Relaxed structures: Cmcm TiSi2(010) on R-3c Ga2O3(0001)

5 cells of TiSi2(010) on 3 of Ga2O3(0001), with [10-1] along [1-210]; the film is strained by +3.5% and −0.6% in the plane and −0.7% along its normal. The learned potential PET-MAD placed the film on the substrate, for up to three pairs of terminations. DFT then relaxed up to 6 Å on each side of the interface, with the rest of the substrate held and the rest of the film rigid, and the same atoms of each slab alone.

The interface (48 Ga, 72 O, 40 Si and 20 Ti atoms), relaxed in r2SCAN+rVV10:
180
Lattice="4.9855 0 0 -2.4927 12.9527 0 0 0 43.2" pbc="T T F"
Ga 0 2.878 6.861
Ga 2.492 7.196 6.861
Ga 0 11.513 6.861
O 1.554 0.06 6.995
O 4.154 1.317 6.996
O 1.766 2.94 6.994
O 4.047 4.377 6.995
O 1.662 5.635 6.996
O -0.726 7.258 6.994
O 1.554 8.695 6.995
O -0.831 9.952 6.996
O 1.766 11.575 6.994
Ga 2.492 1.438 7.884
Ga -0.001 5.756 7.884
Ga 2.492 10.073 7.884
Ga 4.985 0 8.238
Ga 2.492 4.318 8.238
Ga -0.001 8.635 8.238
O 3.268 0.107 9.234
O 0.952 1.434 9.235
O 3.258 2.776 9.234
O 0.775 4.424 9.234
O 3.445 5.751 9.235
O 0.765 7.094 9.234
O 3.268 8.742 9.234
O 0.952 10.069 9.235
O -1.727 11.411 9.234
Ga -0.001 2.879 10.091
Ga 2.492 7.196 10.091
Ga -0.001 11.514 10.091
Ga 2.493 1.44 10.654
Ga 0 5.757 10.654
Ga 2.493 10.075 10.654
O 4.229 1.568 11.485
O 1.513 2.878 11.485
O -0.756 4.188 11.485
O 1.736 5.886 11.485
O -0.98 7.196 11.485
O 1.736 8.506 11.485
O -0.756 10.204 11.485
O 1.513 11.514 11.485
O -0.756 12.823 11.485
Ga 0 0 12.309
Ga 2.493 4.318 12.309
Ga 0 8.635 12.309
Ga 0 2.878 12.897
Ga 2.493 7.196 12.897
Ga 0 11.514 12.897
O 3.473 0 13.722
O 0.756 1.31 13.722
O 3.249 3.008 13.722
O 0.98 4.318 13.722
O 3.249 5.628 13.722
O 0.756 7.325 13.722
O -1.513 8.635 13.722
O 0.756 9.945 13.722
O -1.736 11.643 13.722
Ga 2.493 1.439 14.546
Ga 0 5.757 14.546
Ga 2.493 10.074 14.546
Ga 0 0 15.134
Ga 2.493 4.318 15.134
Ga 0 8.635 15.134
O 1.736 0.129 15.959
O 4.005 1.439 15.959
O 1.736 2.749 15.959
O -0.756 4.447 15.959
O 1.513 5.757 15.959
O -0.756 7.067 15.959
O 1.736 8.764 15.959
O -0.98 10.074 15.959
O 1.736 11.384 15.959
Ga 0 2.878 16.783
Ga 2.493 7.196 16.783
Ga 0 11.514 16.783
Ga 2.493 1.439 17.371
Ga 0 5.757 17.371
Ga 2.493 10.074 17.371
O 0.748 1.574 18.175
O 3.464 2.886 18.175
O 0.77 4.187 18.196
O 3.258 5.897 18.181
O 0.975 7.205 18.217
O 3.239 8.51 18.207
O 0.746 10.18 18.197
O -1.503 11.503 18.18
O 0.754 12.826 18.171
Ga 2.514 4.33 18.976
Ga -0.016 8.646 19.044
Ga 2.483 12.938 18.964
Ga 0.021 2.857 19.585
Ga 2.491 7.228 19.608
Ga -0.029 11.505 19.624
O 1.72 11.589 20.347
O 1.488 0.047 20.36
O 4.204 1.364 20.421
O 4.032 4.301 20.381
O 1.757 5.623 20.397
O -0.755 7.331 20.43
O 1.732 2.959 20.485
O 1.551 8.632 20.544
O -0.78 9.93 20.494
Ga 0.02 5.75 21.216
Ga 2.476 1.428 21.392
Ga 2.454 10.098 21.437
Ga 2.444 12.951 21.675
Ga 2.539 4.286 21.761
Ga 0.005 8.639 21.878
O 3.252 0.091 22.442
O -1.823 11.464 22.543
O 0.83 4.44 22.622
O 3.558 5.671 22.569
O 0.741 7.003 22.637
O 0.902 1.267 22.811
O 3.195 2.834 22.797
O 0.923 10.065 22.775
O -1.598 8.662 22.925
Ga 0.038 2.854 23.25
Ga 2.487 7.037 23.247
Ga -0.125 11.618 23.171
Ti 0.161 5.612 24.288
Ti 0.951 0.669 24.941
Ti 3.267 3.119 25.135
Ti -1.428 8.439 25.109
Ti 1.04 10.675 25.172
Si 2.908 5.83 25.435
Si 3.446 0.475 25.482
Si 0.781 3.233 25.599
Si 1.062 8.12 25.562
Si -1.462 10.924 25.59
Si -0.32 6.858 26.969
Si -0.326 1.769 27.108
Si -0.254 12.175 27.133
Si 2.167 4.383 27.219
Si 2.23 9.564 27.182
Ti 2.175 1.776 27.779
Ti -0.315 4.365 27.78
Ti 2.199 6.972 27.769
Ti -0.27 9.517 27.765
Ti 2.22 12.156 27.773
Si 0.947 0.482 29.733
Si 3.439 0.485 29.749
Si 0.94 3.078 29.748
Si 3.424 3.071 29.743
Si 0.938 5.668 29.734
Si 3.438 5.659 29.743
Si -1.526 8.248 29.727
Si 0.95 8.24 29.749
Si 0.953 10.847 29.733
Si -1.541 10.84 29.751
Ti -0.299 1.775 31.722
Ti 2.194 4.366 31.722
Ti -0.299 6.956 31.722
Ti 2.194 9.547 31.722
Ti -0.299 12.137 31.722
Si 2.195 1.776 32.319
Si -0.298 4.367 32.319
Si 2.195 6.957 32.319
Si -0.298 9.548 32.319
Si 2.195 12.138 32.319
Si 0.947 0.479 33.935
Si 3.44 3.07 33.935
Si 0.947 5.66 33.935
Si -1.546 8.251 33.935
Si 0.947 10.841 33.935
Ti 3.441 0.482 34.406
Ti 0.948 3.072 34.406
Ti 3.441 5.663 34.406
Ti 0.948 8.253 34.406
Ti -1.545 10.844 34.406
Si -0.298 1.774 36.407
Si 2.197 1.78 36.425
Si -0.295 4.371 36.425
Si 2.194 4.365 36.407
Si -0.298 6.955 36.407
Si 2.197 6.962 36.425
Si 2.194 9.546 36.407
Si -0.295 9.552 36.425
Si -0.298 12.136 36.407
Si 2.197 12.143 36.425

The strained slab of Cmcm TiSi2(010) alone (40 Si and 20 Ti atoms), relaxed in r2SCAN+rVV10:
60
Lattice="4.9855 0 0 -2.4927 12.9527 0 0 0 25.6" pbc="T T F"
Ti 0.921 0.484 7.157
Ti 3.414 3.075 7.157
Ti 0.921 5.665 7.157
Ti -1.572 8.255 7.157
Ti 0.921 10.846 7.157
Si 3.414 0.484 7.299
Si 0.921 3.075 7.299
Si 3.414 5.665 7.299
Si 0.921 8.255 7.299
Si -1.572 10.846 7.299
Si -0.326 1.779 9.039
Si 2.167 4.37 9.039
Si -0.326 6.96 9.039
Si 2.167 9.551 9.039
Si -0.326 12.141 9.039
Ti 2.167 1.779 9.714
Ti -0.326 4.37 9.714
Ti 2.167 6.96 9.714
Ti -0.326 9.551 9.714
Ti 2.167 12.141 9.714
Si 0.921 0.484 11.673
Si 3.414 0.484 11.69
Si 0.921 3.074 11.69
Si 3.414 3.074 11.673
Si 0.921 5.665 11.673
Si 3.414 5.665 11.69
Si -1.572 8.255 11.673
Si 0.921 8.255 11.69
Si -1.572 10.846 11.69
Si 0.921 10.846 11.673
Ti -0.326 1.779 13.666
Ti 2.167 4.369 13.666
Ti -0.326 6.96 13.666
Ti 2.167 9.55 13.666
Ti -0.326 12.141 13.666
Si 2.168 1.78 14.263
Si -0.324 4.37 14.263
Si 2.168 6.961 14.263
Si -0.324 9.552 14.263
Si 2.168 12.142 14.263
Si 0.92 0.483 15.879
Si 3.413 3.073 15.879
Si 0.92 5.664 15.879
Si -1.572 8.255 15.879
Si 0.92 10.845 15.879
Ti 3.414 0.485 16.35
Ti 0.921 3.076 16.35
Ti 3.414 5.666 16.35
Ti 0.921 8.257 16.35
Ti -1.571 10.847 16.35
Si -0.325 1.778 18.351
Si 2.171 1.784 18.369
Si -0.322 4.375 18.369
Si 2.168 4.368 18.351
Si -0.325 6.959 18.351
Si 2.171 6.965 18.369
Si 2.168 9.549 18.351
Si -0.322 9.556 18.369
Si -0.325 12.14 18.351
Si 2.171 12.146 18.369

The interface (48 Ga, 72 O, 40 Si and 20 Ti atoms), relaxed in r2SCAN+rVV10:
180
Lattice="4.9855 0 0 -2.4927 12.9527 0 0 0 43.2" pbc="T T F"
Ga 0 2.878 6.653
Ga 2.492 7.196 6.653
Ga 0 11.513 6.653
O 1.554 0.06 6.788
O 4.154 1.317 6.788
O 1.766 2.94 6.787
O 4.047 4.377 6.788
O 1.662 5.635 6.788
O -0.726 7.258 6.787
O 1.554 8.695 6.788
O -0.831 9.952 6.788
O 1.766 11.575 6.787
Ga 2.492 1.438 7.676
Ga -0.001 5.756 7.676
Ga 2.492 10.073 7.676
Ga 4.985 0 8.03
Ga 2.492 4.318 8.03
Ga -0.001 8.635 8.03
O 3.268 0.107 9.026
O 0.952 1.434 9.027
O 3.258 2.776 9.026
O 0.775 4.424 9.026
O 3.445 5.751 9.027
O 0.765 7.094 9.026
O 3.268 8.742 9.026
O 0.952 10.069 9.027
O -1.727 11.411 9.026
Ga -0.001 2.879 9.883
Ga 2.492 7.196 9.883
Ga -0.001 11.514 9.883
Ga 2.493 1.44 10.446
Ga 0 5.757 10.446
Ga 2.493 10.075 10.446
O 4.229 1.568 11.277
O 1.513 2.878 11.277
O -0.756 4.188 11.277
O 1.736 5.886 11.277
O -0.98 7.196 11.277
O 1.736 8.506 11.277
O -0.756 10.204 11.277
O 1.513 11.514 11.277
O -0.756 12.823 11.277
Ga 0 0 12.101
Ga 2.493 4.318 12.101
Ga 0 8.635 12.101
Ga 0 2.878 12.69
Ga 2.493 7.196 12.69
Ga 0 11.514 12.69
O 3.473 0 13.514
O 0.756 1.31 13.514
O 3.249 3.008 13.514
O 0.98 4.318 13.514
O 3.249 5.628 13.514
O 0.756 7.325 13.514
O -1.513 8.635 13.514
O 0.756 9.945 13.514
O -1.736 11.643 13.514
Ga 2.493 1.439 14.338
Ga 0 5.757 14.338
Ga 2.493 10.074 14.338
Ga 0 0 14.927
Ga 2.493 4.318 14.927
Ga 0 8.635 14.927
O 1.736 0.129 15.751
O 4.005 1.439 15.751
O 1.736 2.749 15.751
O -0.756 4.447 15.751
O 1.513 5.757 15.751
O -0.756 7.067 15.751
O 1.736 8.764 15.751
O -0.98 10.074 15.751
O 1.736 11.384 15.751
Ga 0 2.878 16.575
Ga 2.493 7.196 16.575
Ga 0 11.514 16.575
Ga 2.493 1.439 17.163
Ga 0 5.757 17.163
Ga 2.493 10.074 17.163
O 3.474 2.87 17.948
O 0.769 4.182 17.946
O 0.751 1.551 17.964
O 3.25 5.912 17.979
O 0.975 7.217 17.991
O 3.247 8.514 18.004
O 0.759 10.199 18.007
O -1.506 11.511 17.996
O 0.751 12.813 17.994
Ga 2.502 4.316 18.735
Ga -0.007 8.647 18.809
Ga 2.493 12.944 18.801
Ga -0.001 2.856 19.364
Ga 2.494 7.216 19.416
Ga 0.006 11.519 19.431
O 3.997 4.303 20.093
O 1.656 5.649 20.148
O 1.519 0.034 20.245
O 4.238 1.31 20.201
O 1.715 2.951 20.175
O 1.752 11.613 20.241
O -0.72 7.362 20.256
O 1.585 8.641 20.326
O -0.765 9.973 20.289
Ga 2.534 1.434 21.136
Ga -0.046 5.698 21.051
Ga 2.508 10.137 21.26
Ga 2.402 4.286 21.47
Ga -0.003 0.037 21.587
Ga 0.066 8.659 21.595
O 3.413 5.687 22.158
O 3.167 2.81 22.328
O 3.287 0.145 22.387
O 0.776 4.483 22.388
O 0.96 10.024 22.537
O -1.739 11.536 22.536
O 0.838 1.48 22.623
O -1.614 8.838 22.616
O 0.771 7.17 22.677
Ga -0.227 3.136 23.104
Ga 2.707 7.026 23.113
Ga 0.047 11.55 23.053
Si 0.98 1.43 24.395
Si -1.647 9.234 24.426
Si 0.569 6.926 24.465
Si 3.294 4.327 25.124
Ti 3.38 1.66 25.345
Ti -1.66 11.938 25.345
Si 0.846 12.027 25.339
Ti 0.803 4.297 25.389
Ti 0.837 9.453 25.35
Ti 3.19 6.847 25.536
Si 2.062 0.375 27.336
Si -0.431 2.966 27.323
Si 2.061 2.951 27.324
Si -0.428 10.697 27.344
Si 4.574 0.382 27.351
Si 2.021 5.548 27.416
Si -0.442 5.553 27.389
Si -0.444 8.143 27.357
Si 2.031 8.154 27.389
Si 2.076 10.698 27.356
Ti 0.811 12.028 29.328
Ti 0.816 1.661 29.36
Ti 3.303 4.236 29.355
Ti 0.804 6.853 29.394
Ti -1.683 9.434 29.382
Si 3.303 1.661 29.941
Si 0.81 4.251 29.941
Si 3.303 6.842 29.941
Si 0.81 9.432 29.941
Si -1.683 12.023 29.941
Si 4.55 0.366 31.512
Si 2.057 2.957 31.512
Si -0.436 5.548 31.512
Si 2.057 8.138 31.512
Si -0.436 10.729 31.512
Ti 2.057 0.365 32.068
Ti -0.435 2.956 32.068
Ti 2.057 5.546 32.068
Ti -0.435 8.137 32.068
Ti 2.057 10.727 32.068
Si 0.814 1.663 34.064
Si 3.307 1.666 34.077
Si 0.814 4.257 34.077
Si 3.307 4.254 34.064
Si 0.814 6.844 34.064
Si 3.307 6.847 34.077
Si -1.679 9.435 34.064
Si 0.814 9.438 34.077
Si -1.679 12.028 34.077
Si 0.814 12.025 34.064
Ti 4.546 0.363 36.031
Ti 2.053 2.953 36.031
Ti -0.439 5.544 36.031
Ti 2.054 8.134 36.031
Ti -0.439 10.725 36.031
Si 2.054 0.361 36.587
Si -0.439 2.952 36.587
Si 2.054 5.542 36.587
Si -0.439 8.133 36.587
Si 2.054 10.723 36.587

The strained slab of Cmcm TiSi2(010) alone (40 Si and 20 Ti atoms), relaxed in r2SCAN+rVV10:
60
Lattice="4.9855 0 0 -2.4927 12.9527 0 0 0 25.6" pbc="T T F"
Si 0.821 1.637 7.032
Si 3.314 4.228 7.032
Si 0.821 6.818 7.032
Si -1.671 9.409 7.032
Si 0.821 12 7.032
Ti 3.314 1.638 7.48
Ti 0.822 4.228 7.48
Ti 3.314 6.819 7.48
Ti 0.821 9.409 7.48
Ti -1.671 12 7.48
Si 2.068 0.343 9.442
Si 4.561 0.343 9.446
Si -0.425 2.933 9.442
Si 2.068 2.933 9.446
Si -0.425 5.524 9.446
Si 2.068 5.524 9.442
Si -0.425 8.114 9.442
Si 2.068 8.114 9.446
Si -0.425 10.705 9.446
Si 2.068 10.705 9.442
Ti 0.822 1.638 11.431
Ti 3.314 4.229 11.431
Ti 0.822 6.819 11.431
Ti -1.671 9.41 11.431
Ti 0.822 12 11.431
Si 3.314 1.638 12.019
Si 0.822 4.229 12.019
Si 3.314 6.819 12.019
Si 0.822 9.409 12.019
Si -1.671 12 12.019
Si 4.561 0.344 13.589
Si 2.068 2.934 13.589
Si -0.424 5.525 13.589
Si 2.068 8.115 13.589
Si -0.424 10.706 13.589
Ti 2.069 0.342 14.145
Ti -0.424 2.933 14.145
Ti 2.069 5.523 14.145
Ti -0.424 8.114 14.145
Ti 2.069 10.704 14.145
Si 0.825 1.641 16.141
Si 3.318 4.231 16.141
Si 0.825 6.822 16.141
Si -1.667 9.412 16.141
Si 0.825 12.003 16.141
Si 3.318 1.643 16.154
Si 0.825 4.234 16.154
Si 3.318 6.824 16.154
Si 0.825 9.415 16.154
Si -1.667 12.005 16.154
Ti 4.558 0.34 18.108
Ti 2.065 2.931 18.108
Ti -0.428 5.521 18.108
Ti 2.065 8.112 18.108
Ti -0.428 10.702 18.108
Si 2.066 0.338 18.664
Si -0.427 2.929 18.664
Si 2.066 5.519 18.664
Si -0.427 8.11 18.664
Si 2.066 10.7 18.664

The interface (48 Ga, 72 O, 40 Si and 20 Ti atoms), relaxed in r2SCAN+rVV10:
180
Lattice="4.9855 0 0 -2.4927 12.9527 0 0 0 43.2" pbc="T T F"
Ga 0 2.878 6.695
Ga 2.492 7.196 6.695
Ga 0 11.513 6.695
O 1.554 0.06 6.829
O 4.154 1.317 6.83
O 1.766 2.94 6.828
O 4.047 4.377 6.829
O 1.662 5.635 6.83
O -0.726 7.258 6.828
O 1.554 8.695 6.829
O -0.831 9.952 6.83
O 1.766 11.575 6.828
Ga 2.492 1.438 7.718
Ga -0.001 5.756 7.718
Ga 2.492 10.073 7.718
Ga 4.985 0 8.072
Ga 2.492 4.318 8.072
Ga -0.001 8.635 8.072
O 3.268 0.107 9.068
O 0.952 1.434 9.069
O 3.258 2.776 9.068
O 0.775 4.424 9.068
O 3.445 5.751 9.069
O 0.765 7.094 9.068
O 3.268 8.742 9.068
O 0.952 10.069 9.069
O -1.727 11.411 9.068
Ga -0.001 2.879 9.925
Ga 2.492 7.196 9.925
Ga -0.001 11.514 9.925
Ga 2.493 1.44 10.488
Ga 0 5.757 10.488
Ga 2.493 10.075 10.488
O 4.229 1.568 11.319
O 1.513 2.878 11.319
O -0.756 4.188 11.319
O 1.736 5.886 11.319
O -0.98 7.196 11.319
O 1.736 8.506 11.319
O -0.756 10.204 11.319
O 1.513 11.514 11.319
O -0.756 12.823 11.319
Ga 0 0 12.143
Ga 2.493 4.318 12.143
Ga 0 8.635 12.143
Ga 0 2.878 12.731
Ga 2.493 7.196 12.731
Ga 0 11.514 12.731
O 3.473 0 13.556
O 0.756 1.31 13.556
O 3.249 3.008 13.556
O 0.98 4.318 13.556
O 3.249 5.628 13.556
O 0.756 7.325 13.556
O -1.513 8.635 13.556
O 0.756 9.945 13.556
O -1.736 11.643 13.556
Ga 2.493 1.439 14.38
Ga 0 5.757 14.38
Ga 2.493 10.074 14.38
Ga 0 0 14.968
Ga 2.493 4.318 14.968
Ga 0 8.635 14.968
O 1.736 0.129 15.793
O 4.005 1.439 15.793
O 1.736 2.749 15.793
O -0.756 4.447 15.793
O 1.513 5.757 15.793
O -0.756 7.067 15.793
O 1.736 8.764 15.793
O -0.98 10.074 15.793
O 1.736 11.384 15.793
Ga 0 2.878 16.617
Ga 2.493 7.196 16.617
Ga 0 11.514 16.617
Ga 2.493 1.439 17.205
Ga 0 5.757 17.205
Ga 2.493 10.074 17.205
O 0.773 1.589 18.015
O 3.466 2.876 18.032
O 0.763 4.189 18.026
O 3.229 5.889 18.045
O 0.971 7.189 18.037
O 3.235 8.52 18.029
O 0.751 10.194 18.027
O -1.511 11.509 18.028
O 0.764 12.81 17.998
Ga 0.014 0.045 18.807
Ga -0.018 8.626 18.814
Ga 2.481 4.285 18.886
Ga 2.459 7.127 19.447
Ga 0.016 11.562 19.411
Ga -0.012 2.885 19.495
O 4.211 1.276 20.184
O 4.036 4.372 20.229
O -0.804 7.402 20.25
O 1.515 8.627 20.228
O 1.77 11.606 20.188
O 1.658 5.6 20.325
O -0.686 9.967 20.298
O -0.968 12.934 20.255
O 1.71 3.012 20.355
Ga 2.522 10.057 20.822
Ga -0.075 5.873 21.129
Ga 2.516 1.419 21.291
Ga -2.47 12.936 21.57
Ga 2.535 4.246 21.726
Ga 0.041 8.664 21.688
O 3.337 0.018 22.345
O 3.433 2.756 22.334
O 3.478 5.706 22.383
O 0.764 7.121 22.424
O 0.97 1.285 22.481
O 3.22 8.739 22.541
O 1.061 10.106 22.549
O -1.713 11.244 22.555
Ga 2.45 6.998 23.228
O 1.182 4.153 23.257
Ga -0.071 2.534 23.389
Ga 0.051 11.726 23.376
Si 2.54 10.009 23.506
Si 1.545 4.238 24.952
Si 4.179 1.621 25.539
Si 2.628 6.479 25.55
Si 1.791 1.824 25.629
Si 4.011 4.294 25.564
Si 1.717 9.374 25.594
Si -0.704 9.555 25.551
Si 1.82 12.025 25.561
Si -0.69 12.071 25.625
Ti 0.603 5.554 27.355
Ti 0.564 0.468 27.534
Ti 3.048 8.229 27.471
Ti 0.581 10.82 27.545
Ti 3.116 2.961 27.625
Si 0.612 3.023 28.036
Si 3.084 5.559 27.988
Si 0.573 8.19 27.954
Si 3.066 0.418 28.104
Si -1.91 10.817 28.06
Si 1.828 4.319 29.644
Si -0.667 6.887 29.56
Si 1.825 9.47 29.615
Si 4.34 1.721 29.68
Si -0.675 12.076 29.703
Ti 1.829 1.716 30.209
Ti -0.664 4.306 30.209
Ti 1.829 6.897 30.209
Ti -0.664 9.488 30.209
Ti 1.828 12.078 30.209
Si 0.583 0.422 32.184
Si 3.076 0.419 32.19
Si 0.583 3.01 32.19
Si 3.076 3.012 32.184
Si 0.583 5.603 32.184
Si 3.076 5.6 32.19
Si 0.583 8.191 32.19
Si 3.076 8.194 32.184
Si -1.91 10.781 32.19
Si 0.583 10.784 32.184
Ti 4.318 1.718 34.141
Ti 1.825 4.308 34.141
Ti -0.667 6.899 34.141
Ti 1.825 9.489 34.141
Ti -0.667 12.08 34.141
Si 1.826 1.719 34.769
Si -0.666 4.31 34.769
Si 1.826 6.9 34.769
Si -0.666 9.491 34.769
Si 1.826 12.082 34.769
Si 0.576 0.423 36.483
Si 3.069 3.014 36.483
Si 0.576 5.605 36.483
Si 3.069 8.195 36.483
Si 0.576 10.786 36.483
Ti 3.071 0.424 36.653
Ti 0.578 3.015 36.653
Ti 3.071 5.606 36.653
Ti 0.578 8.196 36.653
Ti -1.914 10.787 36.653

The strained slab of Cmcm TiSi2(010) alone (40 Si and 20 Ti atoms), relaxed in r2SCAN+rVV10:
60
Lattice="4.9855 0 0 -2.4927 12.9527 0 0 0 25.6" pbc="T T F"
Si 3.983 1.773 7.141
Si 1.491 4.363 7.141
Si -1.002 6.955 7.141
Si 1.491 9.544 7.141
Si -1.002 12.136 7.141
Si 1.49 1.774 7.212
Si 3.983 4.363 7.212
Si 1.491 6.955 7.212
Si -1.003 9.545 7.212
Si 1.49 12.135 7.212
Ti 0.244 0.478 9.245
Ti 2.737 3.068 9.245
Ti 0.244 5.659 9.245
Ti 2.737 8.249 9.246
Ti 0.244 10.84 9.245
Si 2.737 0.477 9.679
Si 0.244 3.068 9.68
Si 2.737 5.659 9.679
Si 0.244 8.249 9.68
Si 2.737 10.84 9.68
Si 3.983 1.772 11.327
Si 1.49 4.363 11.327
Si -1.003 6.954 11.327
Si 1.49 9.544 11.327
Si -1.003 12.135 11.327
Ti 1.49 1.772 11.929
Ti 3.983 4.363 11.929
Ti 1.49 6.954 11.929
Ti -1.002 9.544 11.929
Ti 1.49 12.135 11.929
Si 0.245 0.478 13.904
Si 2.737 0.475 13.91
Si 0.245 3.066 13.91
Si 2.738 3.069 13.904
Si 0.245 5.659 13.904
Si 2.737 5.657 13.91
Si 0.245 8.247 13.91
Si 2.738 8.25 13.904
Si 0.245 10.841 13.904
Si 2.737 10.838 13.91
Ti 3.98 1.774 15.861
Ti 1.487 4.365 15.861
Ti -1.006 6.955 15.861
Ti 1.487 9.546 15.861
Ti -1.006 12.136 15.861
Si 1.488 1.776 16.489
Si 3.981 4.366 16.489
Si 1.488 6.957 16.489
Si -1.005 9.547 16.489
Si 1.488 12.138 16.489
Si 0.238 0.48 18.203
Si 2.731 3.071 18.203
Si 0.238 5.661 18.203
Si 2.73 8.252 18.203
Si 0.238 10.842 18.203
Ti 2.733 0.481 18.373
Ti 0.24 3.071 18.373
Ti 2.733 5.662 18.373
Ti 0.24 8.253 18.373
Ti 2.733 10.843 18.373
